Relaxed surfaces of Zr15VO32 (P1)

Miller indices refer to the conventional cell with roughly a = 5.3 Å, b = 10.4 Å, c = 10.8 Å, alpha = 99.6°, beta = 90.1°, gamma = 90.2°. A slab's termination, or an adsorbate's site, needn't be the most stable one. Unless it was free, the lattice is the bulk crystal's, which may come from another functional.

A (1-22) slab with CO added as an adsorbate (CO97V3Zr45, net moment 3 μB), relaxed in r2SCAN+U with the first 48 atoms held:
146
Lattice="13.6443 0 0 -6.3585 13.0457 0 0 0 23.8144" pbc="T T F"
O 3.986 5.897 6.243
O 10.773 5.838 6.294
O 0.848 12.292 6.305
O -6.046 12.427 6.284
O 5.445 1.707 6.749
O 12.267 1.816 6.729
O 0.143 5.052 6.711
O 2.244 8.299 6.733
O -3.064 11.537 6.695
O 6.959 5.015 6.75
O 9.032 8.244 6.79
O 3.688 11.76 6.884
Zr 2.221 6.04 7.125
Zr -1.01 12.515 7.133
O 9.076 3.822 7.221
Zr 9.034 5.997 7.178
Zr 5.822 12.622 7.193
O 1.689 1.553 7.335
O 2.326 3.939 7.277
O -1.513 8.062 7.306
O 5.306 8.107 7.341
O -0.9 10.449 7.28
O 5.9 10.509 7.269
O 8.53 1.343 7.446
Zr 0.285 3.131 7.447
Zr -2.927 9.621 7.437
Zr 3.875 9.772 7.417
Zr 7.092 3.076 7.452
Zr 3.639 2.397 7.67
Zr 10.521 2.455 7.736
Zr -1.435 6.035 7.701
Zr 5.368 6.053 7.67
Zr 0.478 8.943 7.656
Zr 7.248 8.946 7.698
Zr -4.659 12.539 7.684
V 1.986 12.607 7.669
O 5.134 3.807 8.214
O 1.911 10.379 8.205
O -1.698 3.856 8.263
O -4.902 10.351 8.253
O 3.79 0.432 8.36
O 0.631 7.004 8.366
O 7.405 6.981 8.401
O 10.85 0.634 8.519
O 3.446 6.225 8.705
O 0.263 12.728 8.658
O 7.1 12.779 8.739
O 10.245 6.21 8.757
O 7.33 3.243 9.423
O 0.509 3.332 9.435
O -2.685 9.78 9.42
O 4.148 9.86 9.407
O 3.338 2.656 9.763
O 0.173 9.193 9.771
O 6.974 9.18 9.795
O 10.123 2.816 9.882
O -1.152 5.849 9.904
O 2.454 12.34 9.903
O 5.63 5.771 9.961
O -4.361 12.307 9.961
Zr 5.348 3.575 10.296
Zr -4.633 10.11 10.339
Zr 2.207 10.163 10.279
Zr -1.476 3.645 10.378
Zr 3.531 0.589 10.542
Zr 10.308 0.72 10.53
O 5.504 1.562 10.506
O 2.356 8.122 10.544
Zr 7.161 7.13 10.55
Zr 0.378 7.151 10.555
O 9.122 8.053 10.58
Zr 6.894 0.052 10.728
O 12.347 1.649 10.657
O 8.54 5.347 10.736
Zr 3.671 6.561 10.737
O -1.447 12.108 10.696
Zr 0.019 0.075 10.771
O 1.723 5.609 10.767
Zr -3.083 6.569 10.801
O 5.325 12.162 10.771
Zr 1.836 3.565 11.026
V 8.429 3.612 10.967
Zr -1.319 10.111 10.993
Zr 5.481 10.175 10.996
O 8.368 1.43 11.288
O 1.592 1.397 11.374
O -1.594 7.896 11.408
O 5.252 7.896 11.364
O 3.865 4.487 11.545
O 0.712 11.03 11.532
O 7.492 11.066 11.504
O 10.918 4.706 11.635
O 6.717 3.813 11.855
O -0.072 3.917 11.944
O 3.545 10.397 11.91
O -3.239 10.47 11.86
O 3.776 0.877 12.583
O 10.586 0.913 12.574
O 7.43 7.341 12.555
O 0.602 7.446 12.605
O 6.645 0.211 12.877
O 8.935 3.331 12.858
O 3.514 6.744 12.91
O 13.476 0.19 12.956
O 10.109 6.773 13.002
O 2.109 3.325 13.132
O 5.773 9.833 13.092
O -1.068 9.864 13.087
Zr 5.504 7.636 13.528
Zr 8.686 1.167 13.576
Zr 3.604 4.754 13.638
Zr 10.344 4.751 13.645
O 8.608 9.71 13.62
Zr 0.434 11.294 13.623
Zr 1.86 1.153 13.68
Zr -1.338 7.681 13.71
Zr 7.225 11.289 13.652
Zr 0.101 4.08 13.923
Zr 7.022 4.052 13.897
V 8.671 7.889 13.936
Zr -3.027 10.607 13.857
Zr 3.782 10.585 13.896
O 4.908 3.245 14.037
O 11.74 3.253 14.011
O 2.361 12.166 13.997
Zr 5.024 1.155 14.136
Zr 11.801 1.175 14.138
O -1.321 5.665 14.079
O 5.576 5.666 14.054
O 1.772 9.762 14.069
O -4.487 12.115 14.129
Zr 1.828 7.67 14.164
O 1.835 5.471 14.545
O -1.326 11.982 14.535
O 5.38 11.968 14.503
O 0.259 2.143 14.627
O 7.109 2.13 14.575
O 8.604 5.077 14.649
O 4.002 8.633 14.612
O -2.965 8.727 14.599
O 10.052 1.35 15.022
O 7.344 7.828 14.965
O 3.272 1.287 15.059
O 0.082 7.853 15.08
C 7.281 10.534 16.115
O 7.291 10.256 17.202

A (1-22) slab with CO added as an adsorbate (CO97V3Zr45, net moment 3 μB), relaxed in r2SCAN+U with the first 48 atoms held:
146
Lattice="13.6443 0 0 -6.3585 13.0457 0 0 0 23.8144" pbc="T T F"
O 3.986 5.897 6.243
O 10.773 5.838 6.294
O 0.848 12.292 6.305
O -6.046 12.427 6.284
O 5.445 1.707 6.749
O 12.267 1.816 6.729
O 0.143 5.052 6.711
O 2.244 8.299 6.733
O -3.064 11.537 6.695
O 6.959 5.015 6.75
O 9.032 8.244 6.79
O 3.688 11.76 6.884
Zr 2.221 6.04 7.125
Zr -1.01 12.515 7.133
O 9.076 3.822 7.221
Zr 9.034 5.997 7.178
Zr 5.822 12.622 7.193
O 1.689 1.553 7.335
O 2.326 3.939 7.277
O -1.513 8.062 7.306
O 5.306 8.107 7.341
O -0.9 10.449 7.28
O 5.9 10.509 7.269
O 8.53 1.343 7.446
Zr 0.285 3.131 7.447
Zr -2.927 9.621 7.437
Zr 3.875 9.772 7.417
Zr 7.092 3.076 7.452
Zr 3.639 2.397 7.67
Zr 10.521 2.455 7.736
Zr -1.435 6.035 7.701
Zr 5.368 6.053 7.67
Zr 0.478 8.943 7.656
Zr 7.248 8.946 7.698
Zr -4.659 12.539 7.684
V 1.986 12.607 7.669
O 5.134 3.807 8.214
O 1.911 10.379 8.205
O -1.698 3.856 8.263
O -4.902 10.351 8.253
O 3.79 0.432 8.36
O 0.631 7.004 8.366
O 7.405 6.981 8.401
O 10.85 0.634 8.519
O 3.446 6.225 8.705
O 0.263 12.728 8.658
O 7.1 12.779 8.739
O 10.245 6.21 8.757
O 7.335 3.243 9.427
O 0.503 3.334 9.434
O -2.692 9.764 9.42
O 4.147 9.874 9.403
O 3.334 2.653 9.757
O 0.179 9.207 9.768
O 6.974 9.176 9.793
O 10.138 2.826 9.897
O -1.151 5.847 9.901
O 2.461 12.362 9.9
O 5.632 5.755 9.958
O -4.364 12.288 9.978
Zr 5.337 3.572 10.289
Zr -4.619 10.09 10.346
Zr 2.206 10.172 10.278
Zr -1.472 3.651 10.376
Zr 3.525 0.586 10.54
Zr 10.325 0.723 10.539
O 5.5 1.563 10.508
Zr 7.146 7.123 10.545
O 2.356 8.127 10.529
Zr 0.379 7.163 10.559
O 9.101 8.03 10.582
Zr 6.906 0.071 10.735
O 12.362 1.647 10.656
Zr 3.652 6.552 10.719
O -1.453 12.114 10.7
Zr 0.021 0.06 10.785
O 8.544 5.329 10.764
O 1.712 5.606 10.764
Zr -3.063 6.613 10.81
O 5.342 12.155 10.779
Zr 1.828 3.559 11.026
V 8.43 3.603 10.981
Zr -1.318 10.121 10.986
Zr 5.474 10.16 10.995
O 8.387 1.459 11.307
O 5.217 7.897 11.314
O 1.587 1.392 11.36
O -1.564 7.906 11.38
O 3.851 4.475 11.531
O 7.509 11.011 11.542
O 0.732 11.069 11.513
O 10.927 4.746 11.649
O 6.709 3.796 11.855
O -0.078 3.924 11.942
O -3.26 10.387 11.891
O 3.546 10.401 11.913
O 3.761 0.843 12.582
O 10.609 0.921 12.581
O 7.353 7.278 12.56
O 0.624 7.484 12.605
O 6.661 0.242 12.882
O 8.941 3.376 12.931
O 3.486 6.724 12.885
O 13.507 0.143 12.954
O -1.018 9.89 13.03
O 2.097 3.289 13.122
O 10.21 6.884 13.068
O 5.761 9.779 13.077
Zr 5.394 7.621 13.486
Zr 8.716 1.2 13.606
Zr 3.581 4.725 13.628
Zr 10.384 4.836 13.608
Zr 7.287 11.183 13.64
Zr 0.45 11.309 13.611
Zr 1.848 1.109 13.669
Zr -1.275 7.72 13.74
Zr 0.096 4.071 13.925
Zr 6.974 4.068 13.859
O 8.628 9.546 13.906
Zr -2.991 10.569 13.913
Zr 3.793 10.599 13.9
O 4.912 3.213 13.983
O 11.728 3.262 13.999
O 5.505 5.63 14.043
O 2.391 12.187 13.98
Zr 5.012 1.132 14.133
Zr 11.845 1.163 14.138
O -1.304 5.666 14.106
V 8.398 7.56 14.129
O 1.77 9.79 14.072
O -4.487 12.066 14.133
Zr 1.861 7.683 14.171
O 8.503 5.421 14.44
O 1.836 5.442 14.53
O 5.473 11.896 14.516
O -1.306 11.99 14.53
O 0.243 2.118 14.614
O 7.139 2.179 14.6
O 3.94 8.625 14.596
O -2.533 8.905 14.838
O 10.101 1.324 15.041
O 6.98 7.747 14.999
O 3.262 1.267 15.051
O 0.163 7.802 15.117
C 9.501 7.686 16.054
O 9.842 7.677 17.128

A (1-22) slab with CO added as an adsorbate (CO97V3Zr45, net moment 3 μB), relaxed in r2SCAN+U with the first 48 atoms held:
146
Lattice="13.6443 0 0 -6.3585 13.0457 0 0 0 23.8144" pbc="T T F"
O 3.986 5.897 6.243
O 10.773 5.838 6.294
O 0.848 12.292 6.305
O -6.046 12.427 6.284
O 5.445 1.707 6.749
O 12.267 1.816 6.729
O 0.143 5.052 6.711
O 2.244 8.299 6.733
O -3.064 11.537 6.695
O 6.959 5.015 6.75
O 9.032 8.244 6.79
O 3.688 11.76 6.884
Zr 2.221 6.04 7.125
Zr -1.01 12.515 7.133
O 9.076 3.822 7.221
Zr 9.034 5.997 7.178
Zr 5.822 12.622 7.193
O 1.689 1.553 7.335
O 2.326 3.939 7.277
O -1.513 8.062 7.306
O 5.306 8.107 7.341
O -0.9 10.449 7.28
O 5.9 10.509 7.269
O 8.53 1.343 7.446
Zr 0.285 3.131 7.447
Zr -2.927 9.621 7.437
Zr 3.875 9.772 7.417
Zr 7.092 3.076 7.452
Zr 3.639 2.397 7.67
Zr 10.521 2.455 7.736
Zr -1.435 6.035 7.701
Zr 5.368 6.053 7.67
Zr 0.478 8.943 7.656
Zr 7.248 8.946 7.698
Zr -4.659 12.539 7.684
V 1.986 12.607 7.669
O 5.134 3.807 8.214
O 1.911 10.379 8.205
O -1.698 3.856 8.263
O -4.902 10.351 8.253
O 3.79 0.432 8.36
O 0.631 7.004 8.366
O 7.405 6.981 8.401
O 10.85 0.634 8.519
O 3.446 6.225 8.705
O 0.263 12.728 8.658
O 7.1 12.779 8.739
O 10.245 6.21 8.757
O 7.332 3.244 9.423
O 0.513 3.336 9.435
O -2.683 9.791 9.423
O 4.146 9.862 9.406
O 3.338 2.66 9.764
O 0.168 9.197 9.774
O 6.977 9.186 9.792
O 10.119 2.814 9.883
O -1.153 5.852 9.906
O 2.454 12.338 9.904
O 5.632 5.768 9.963
O -4.359 12.308 9.965
Zr 5.346 3.575 10.296
Zr -4.628 10.108 10.332
Zr 2.204 10.163 10.281
Zr -1.468 3.65 10.384
Zr 3.533 0.598 10.543
Zr 10.311 0.721 10.531
O 5.508 1.559 10.496
Zr 7.164 7.133 10.547
O 2.359 8.123 10.533
O 12.347 1.649 10.64
Zr 0.38 7.153 10.556
O 9.127 8.054 10.559
Zr 6.896 0.051 10.731
O 8.532 5.352 10.745
Zr 3.673 6.561 10.737
O -1.455 12.106 10.715
Zr 0.023 0.087 10.764
O 1.724 5.614 10.772
Zr -3.085 6.569 10.805
O 5.332 12.16 10.773
Zr 1.823 3.572 11.04
V 8.431 3.613 10.965
Zr -1.323 10.109 11.004
Zr 5.475 10.171 10.989
O 8.372 1.424 11.29
O 1.602 1.403 11.375
O -1.593 7.897 11.413
O 5.255 7.896 11.355
O 3.864 4.483 11.547
O 0.712 11.028 11.537
O 7.5 11.061 11.508
O 10.909 4.702 11.631
O 6.719 3.798 11.855
O -0.077 3.908 11.949
O -3.26 10.436 11.886
O 3.542 10.392 11.915
O 7.444 7.417 12.543
O 3.791 0.904 12.581
O 10.598 0.909 12.577
O 0.615 7.466 12.601
O 6.652 0.208 12.881
O 13.467 0.209 12.925
O 8.937 3.326 12.857
O 3.523 6.752 12.901
O 10.09 6.774 13
O 5.772 9.842 13.081
O -1.065 9.87 13.096
O 2.099 3.344 13.155
Zr 5.518 7.644 13.524
Zr 8.695 1.164 13.577
Zr 3.62 4.761 13.638
Zr 10.343 4.753 13.64
Zr 0.44 11.295 13.628
Zr 7.229 11.312 13.603
Zr 1.873 1.161 13.678
Zr -1.328 7.687 13.707
O 8.582 9.748 13.77
Zr 7.029 4.041 13.898
Zr -3.03 10.612 13.88
Zr 3.797 10.585 13.902
O 11.742 3.253 14.035
Zr 0.092 4.066 13.97
O -1.329 5.672 14.047
O 5.596 5.667 14.014
V 8.668 7.898 13.962
O 2.376 12.165 13.993
Zr 5.032 1.158 14.142
Zr 11.811 1.167 14.147
O 4.917 3.252 14.064
O 1.78 9.77 14.089
O -4.488 12.14 14.099
Zr 1.848 7.676 14.158
O -1.326 11.985 14.54
O 5.445 11.953 14.534
O 0.254 2.113 14.629
O 7.115 2.12 14.578
O 1.892 5.503 14.573
O 4.007 8.635 14.604
O -2.956 8.717 14.592
O 8.611 5.056 14.658
O 10.06 1.338 15.026
O 7.336 7.768 14.966
O 3.279 1.29 15.062
O 0.094 7.828 15.081
C -0.022 4.663 16.476
O -0.003 5.04 17.534

A (1-22) slab with CO added as an adsorbate (CO97V3Zr45, net moment 3 μB), relaxed in r2SCAN+U with the first 48 atoms held:
146
Lattice="13.6443 0 0 -6.3585 13.0457 0 0 0 23.8144" pbc="T T F"
O 0.066 7.87 6.243
O 3.256 1.308 6.264
O 10.038 1.355 6.303
O 7.324 7.747 6.322
O 7.1 2.133 6.749
O 0.259 2.166 6.696
O 8.59 5.066 6.675
O 3.986 8.638 6.713
O -2.938 8.742 6.7
O 1.833 5.477 6.766
O 5.413 11.936 6.777
O -1.342 11.977 6.765
Zr 1.815 7.678 7.134
Zr 5.013 1.17 7.16
Zr 11.789 1.184 7.164
O -4.493 12.15 7.237
O 4.901 3.258 7.293
O 11.733 3.26 7.321
O -1.318 5.671 7.254
O 5.581 5.668 7.331
V 8.649 7.9 7.32
O 1.769 9.767 7.285
O 2.365 12.165 7.34
Zr 7.02 4.044 7.444
Zr 0.088 4.084 7.416
Zr -3.038 10.618 7.423
Zr 3.781 10.583 7.439
O 8.561 9.758 7.468
Zr -1.362 7.69 7.623
Zr 1.84 1.165 7.657
Zr 3.592 4.767 7.686
Zr 10.334 4.769 7.676
Zr 0.422 11.312 7.694
Zr 7.206 11.31 7.688
Zr 8.67 1.165 7.766
Zr 5.479 7.644 7.806
O 2.105 3.357 8.216
O 5.748 9.843 8.25
O 10.102 6.795 8.286
O -1.052 9.89 8.255
O 6.618 0.208 8.425
O 13.441 0.206 8.365
O 3.492 6.746 8.411
O 8.937 3.343 8.477
O 3.772 0.909 8.724
O 10.592 0.899 8.735
O 0.589 7.447 8.699
O 7.426 7.45 8.751
O -0.087 3.914 9.398
O -3.274 10.428 9.428
O 3.535 10.378 9.423
O 6.713 3.806 9.484
O 10.903 4.716 9.69
O 3.857 4.498 9.792
O 0.685 11.042 9.795
O 7.496 11.055 9.792
O 1.579 1.411 9.94
O -1.603 7.914 9.913
O 8.347 1.442 10.022
O 5.241 7.896 9.964
Zr 1.823 3.586 10.306
Zr -1.335 10.124 10.319
Zr 5.474 10.173 10.329
V 8.421 3.623 10.364
Zr 0.004 0.089 10.537
O 1.706 5.621 10.548
Zr -3.091 6.583 10.507
O 5.324 12.157 10.524
Zr 6.882 0.057 10.611
O 8.522 5.37 10.566
Zr 3.662 6.568 10.581
O -1.474 12.117 10.631
O 12.336 1.655 10.685
O 9.114 8.068 10.747
Zr 3.517 0.611 10.756
Zr 10.288 0.71 10.773
O 5.481 1.575 10.814
Zr 7.159 7.14 10.762
Zr 0.369 7.161 10.757
O 2.343 8.13 10.794
Zr 5.343 3.59 11.039
Zr -1.491 3.658 10.962
Zr -4.636 10.123 10.99
Zr 2.196 10.191 11.03
O -4.379 12.319 11.341
O 2.448 12.322 11.322
O 10.104 2.814 11.438
O 5.625 5.779 11.364
O -1.166 5.859 11.411
O 6.966 9.195 11.538
O 3.319 2.669 11.574
O 0.166 9.223 11.56
O 0.502 3.342 11.912
O 7.324 3.255 11.91
O -2.688 9.795 11.922
O 4.144 9.86 11.929
O 10.235 6.246 12.539
O 3.431 6.199 12.603
O 7.07 12.773 12.559
O 0.286 12.797 12.68
O 10.786 0.581 12.768
O 3.769 0.429 12.948
O 0.609 7.005 12.942
O 7.396 6.978 12.911
O 5.131 3.816 13.13
O -1.709 3.868 13.076
O -4.915 10.373 13.072
O 1.917 10.462 13.134
Zr 10.449 2.421 13.565
Zr -1.467 6.04 13.636
Zr 0.461 8.973 13.645
Zr 7.236 8.959 13.631
Zr -4.712 12.547 13.645
Zr 3.614 2.431 13.653
Zr 5.353 6.027 13.679
V 1.976 12.475 13.788
Zr 7.131 3.047 13.889
Zr 0.247 3.132 13.891
Zr -2.944 9.612 13.902
Zr 3.896 9.741 13.902
O 8.541 1.419 13.959
O 1.672 1.556 13.988
O 9.088 3.886 14.048
O -1.496 8.091 14.031
O 5.302 8.092 13.992
O 2.308 3.942 14.096
Zr 9.014 6.002 14.112
O -0.869 10.5 14.126
O 5.899 10.498 14.097
Zr -1.101 12.566 14.134
Zr 5.789 12.633 14.112
Zr 2.202 6.042 14.174
O 2.237 8.319 14.545
O 9.032 8.273 14.526
O 3.722 11.764 14.453
O 5.401 1.682 14.585
O 12.229 1.778 14.558
O 6.957 5.022 14.593
O 0.124 5.065 14.612
O -3.094 11.548 14.595
O 10.753 5.884 15.027
O 7.569 12.438 15.041
O 3.96 5.915 15.086
O 0.948 12.333 15.072
C -1.348 12.526 16.671
O -1.42 12.474 17.79

A (1-22) slab with CO added as an adsorbate (CO97V3Zr45, net moment 3 μB), relaxed in r2SCAN+U with the first 48 atoms held:
146
Lattice="13.6443 0 0 -6.3585 13.0457 0 0 0 23.8144" pbc="T T F"
O 0.066 7.87 6.243
O 3.256 1.308 6.264
O 10.038 1.355 6.303
O 7.324 7.747 6.322
O 7.1 2.133 6.749
O 0.259 2.166 6.696
O 8.59 5.066 6.675
O 3.986 8.638 6.713
O -2.938 8.742 6.7
O 1.833 5.477 6.766
O 5.413 11.936 6.777
O -1.342 11.977 6.765
Zr 1.815 7.678 7.134
Zr 5.013 1.17 7.16
Zr 11.789 1.184 7.164
O -4.493 12.15 7.237
O 4.901 3.258 7.293
O 11.733 3.26 7.321
O -1.318 5.671 7.254
O 5.581 5.668 7.331
V 8.649 7.9 7.32
O 1.769 9.767 7.285
O 2.365 12.165 7.34
Zr 7.02 4.044 7.444
Zr 0.088 4.084 7.416
Zr -3.038 10.618 7.423
Zr 3.781 10.583 7.439
O 8.561 9.758 7.468
Zr -1.362 7.69 7.623
Zr 1.84 1.165 7.657
Zr 3.592 4.767 7.686
Zr 10.334 4.769 7.676
Zr 0.422 11.312 7.694
Zr 7.206 11.31 7.688
Zr 8.67 1.165 7.766
Zr 5.479 7.644 7.806
O 2.105 3.357 8.216
O 5.748 9.843 8.25
O 10.102 6.795 8.286
O -1.052 9.89 8.255
O 6.618 0.208 8.425
O 13.441 0.206 8.365
O 3.492 6.746 8.411
O 8.937 3.343 8.477
O 3.772 0.909 8.724
O 10.592 0.899 8.735
O 0.589 7.447 8.699
O 7.426 7.45 8.751
O -0.088 3.913 9.397
O -3.275 10.422 9.428
O 3.532 10.383 9.426
O 6.712 3.802 9.484
O 10.9 4.714 9.689
O 3.859 4.498 9.792
O 0.694 11.043 9.796
O 7.496 11.056 9.792
O 1.579 1.412 9.941
O -1.603 7.914 9.914
O 8.35 1.434 10.018
O 5.242 7.895 9.967
Zr 1.824 3.587 10.307
Zr -1.331 10.125 10.319
Zr 5.467 10.173 10.338
V 8.421 3.625 10.364
Zr 0.004 0.087 10.536
O 1.705 5.622 10.541
Zr -3.092 6.583 10.506
O 5.324 12.16 10.525
Zr 6.882 0.056 10.596
O 8.52 5.371 10.563
Zr 3.661 6.567 10.581
O -1.478 12.117 10.612
O 12.336 1.656 10.681
O 9.115 8.069 10.749
Zr 3.514 0.611 10.752
Zr 10.289 0.71 10.774
O 5.483 1.574 10.813
Zr 7.159 7.142 10.763
Zr 0.368 7.16 10.756
O 2.344 8.128 10.799
Zr 5.341 3.588 11.043
Zr -1.492 3.658 10.959
Zr -4.634 10.127 10.991
Zr 2.209 10.19 11.047
O -4.379 12.317 11.338
O 10.101 2.814 11.437
O 5.625 5.776 11.368
O -1.171 5.857 11.406
O 2.441 12.329 11.353
O 6.971 9.199 11.539
O 3.32 2.674 11.575
O 0.169 9.224 11.561
O 0.503 3.346 11.913
O 7.325 3.256 11.911
O -2.685 9.804 11.926
O 4.145 9.868 11.935
O 10.231 6.239 12.538
O 3.427 6.182 12.601
O 7.076 12.778 12.56
O 0.262 12.769 12.658
O 10.8 0.59 12.765
O 3.767 0.43 12.927
O 0.6 6.995 12.933
O 7.396 6.98 12.907
O 5.136 3.803 13.141
O -1.711 3.864 13.074
O -4.906 10.378 13.082
O 1.919 10.453 13.16
Zr 10.449 2.422 13.565
Zr -1.472 6.035 13.632
Zr 0.446 8.963 13.645
Zr 7.238 8.961 13.627
Zr -4.705 12.546 13.65
Zr 3.611 2.424 13.658
Zr 5.35 6.027 13.677
V 1.962 12.469 13.789
O 8.534 1.41 13.943
Zr 7.135 3.047 13.891
Zr 0.248 3.129 13.892
Zr -2.934 9.626 13.908
Zr 3.893 9.755 13.947
O 1.671 1.553 13.981
O -1.505 8.085 14.028
O 5.308 8.091 13.981
O 2.31 3.936 14.111
O 9.081 3.881 14.053
Zr 9.011 6.008 14.114
O -0.873 10.49 14.118
O 5.897 10.507 14.095
Zr -1.095 12.571 14.099
Zr 5.796 12.641 14.109
Zr 2.192 6.038 14.171
O 9.026 8.27 14.527
O 3.708 11.791 14.454
O 5.383 1.645 14.595
O 12.23 1.781 14.563
O 6.955 5.026 14.592
O 0.122 5.063 14.609
O 2.2 8.288 14.559
O -3.067 11.572 14.602
O 10.75 5.878 15.026
O 7.572 12.44 15.042
O 3.955 5.936 15.088
O 0.898 12.352 15.057
C 4.06 9.186 16.455
O 4.087 8.768 17.497

A (1-22) slab with CO added as an adsorbate (CO97V3Zr45, net moment 3 μB), relaxed in r2SCAN+U with the first 48 atoms held:
146
Lattice="13.6443 0 0 -6.3585 13.0457 0 0 0 23.8144" pbc="T T F"
O 0.066 7.87 6.243
O 3.256 1.308 6.264
O 10.038 1.355 6.303
O 7.324 7.747 6.322
O 7.1 2.133 6.749
O 0.259 2.166 6.696
O 8.59 5.066 6.675
O 3.986 8.638 6.713
O -2.938 8.742 6.7
O 1.833 5.477 6.766
O 5.413 11.936 6.777
O -1.342 11.977 6.765
Zr 1.815 7.678 7.134
Zr 5.013 1.17 7.16
Zr 11.789 1.184 7.164
O -4.493 12.15 7.237
O 4.901 3.258 7.293
O 11.733 3.26 7.321
O -1.318 5.671 7.254
O 5.581 5.668 7.331
V 8.649 7.9 7.32
O 1.769 9.767 7.285
O 2.365 12.165 7.34
Zr 7.02 4.044 7.444
Zr 0.088 4.084 7.416
Zr -3.038 10.618 7.423
Zr 3.781 10.583 7.439
O 8.561 9.758 7.468
Zr -1.362 7.69 7.623
Zr 1.84 1.165 7.657
Zr 3.592 4.767 7.686
Zr 10.334 4.769 7.676
Zr 0.422 11.312 7.694
Zr 7.206 11.31 7.688
Zr 8.67 1.165 7.766
Zr 5.479 7.644 7.806
O 2.105 3.357 8.216
O 5.748 9.843 8.25
O 10.102 6.795 8.286
O -1.052 9.89 8.255
O 6.618 0.208 8.425
O 13.441 0.206 8.365
O 3.492 6.746 8.411
O 8.937 3.343 8.477
O 3.772 0.909 8.724
O 10.592 0.899 8.735
O 0.589 7.447 8.699
O 7.426 7.45 8.751
O -0.085 3.914 9.398
O -3.277 10.421 9.428
O 3.533 10.378 9.425
O 6.711 3.808 9.487
O 10.902 4.716 9.69
O 3.864 4.498 9.794
O 0.689 11.042 9.794
O 7.494 11.054 9.79
O 1.58 1.413 9.943
O -1.604 7.914 9.914
O 8.35 1.434 10.017
O 5.242 7.893 9.968
Zr 1.83 3.587 10.307
Zr -1.336 10.124 10.318
Zr 5.473 10.173 10.33
V 8.416 3.629 10.372
Zr 0.003 0.087 10.537
O 1.706 5.622 10.543
Zr -3.093 6.583 10.506
O 5.322 12.157 10.521
Zr 6.881 0.06 10.596
O 8.523 5.379 10.563
Zr 3.663 6.563 10.581
O -1.48 12.117 10.613
O 12.338 1.655 10.684
O 9.113 8.071 10.749
Zr 3.513 0.612 10.751
Zr 10.287 0.709 10.772
O 5.483 1.574 10.812
Zr 7.161 7.141 10.764
Zr 0.369 7.16 10.756
O 2.345 8.129 10.8
Zr -1.488 3.658 10.957
Zr -4.637 10.126 10.993
Zr 2.194 10.191 11.033
Zr 5.356 3.586 11.058
O -4.384 12.315 11.334
O 2.441 12.326 11.34
O 10.105 2.812 11.437
O 5.625 5.776 11.379
O -1.167 5.859 11.408
O 6.966 9.204 11.542
O 3.325 2.678 11.578
O 0.166 9.221 11.56
O 0.505 3.346 11.912
O 7.334 3.259 11.912
O -2.686 9.805 11.927
O 4.139 9.866 11.933
O 10.235 6.248 12.539
O 3.428 6.183 12.603
O 7.069 12.763 12.558
O 0.261 12.775 12.658
O 10.801 0.581 12.762
O 3.76 0.425 12.916
O 0.607 6.999 12.942
O 7.397 6.991 12.906
O -1.708 3.866 13.072
O -4.908 10.374 13.084
O 1.907 10.463 13.141
O 5.154 3.785 13.167
Zr 10.453 2.418 13.554
Zr -1.467 6.037 13.633
Zr 0.457 8.967 13.646
Zr 7.234 8.963 13.634
Zr -4.712 12.541 13.646
Zr 3.601 2.416 13.661
Zr 5.351 6.033 13.678
V 1.956 12.466 13.79
O 8.547 1.402 13.932
Zr 0.245 3.131 13.889
Zr 7.154 3.069 13.936
Zr -2.931 9.621 13.909
Zr 3.887 9.742 13.905
O 1.663 1.55 13.979
O -1.5 8.085 14.027
O 5.298 8.093 13.987
O 2.304 3.936 14.106
O 9.09 3.885 14.052
Zr 9.017 6.023 14.115
O -0.872 10.485 14.124
O 5.888 10.499 14.108
Zr -1.108 12.566 14.094
Zr 5.789 12.633 14.11
Zr 2.2 6.036 14.175
O 2.24 8.316 14.541
O 9.028 8.268 14.53
O 3.699 11.771 14.453
O 5.319 1.607 14.631
O 12.227 1.777 14.558
O 0.123 5.063 14.612
O 6.972 5.057 14.593
O -3.07 11.569 14.597
O 10.755 5.881 15.027
O 7.568 12.436 15.039
O 3.959 5.914 15.086
O 0.893 12.365 15.063
C 7.351 2.441 16.417
O 7.414 2.013 17.453
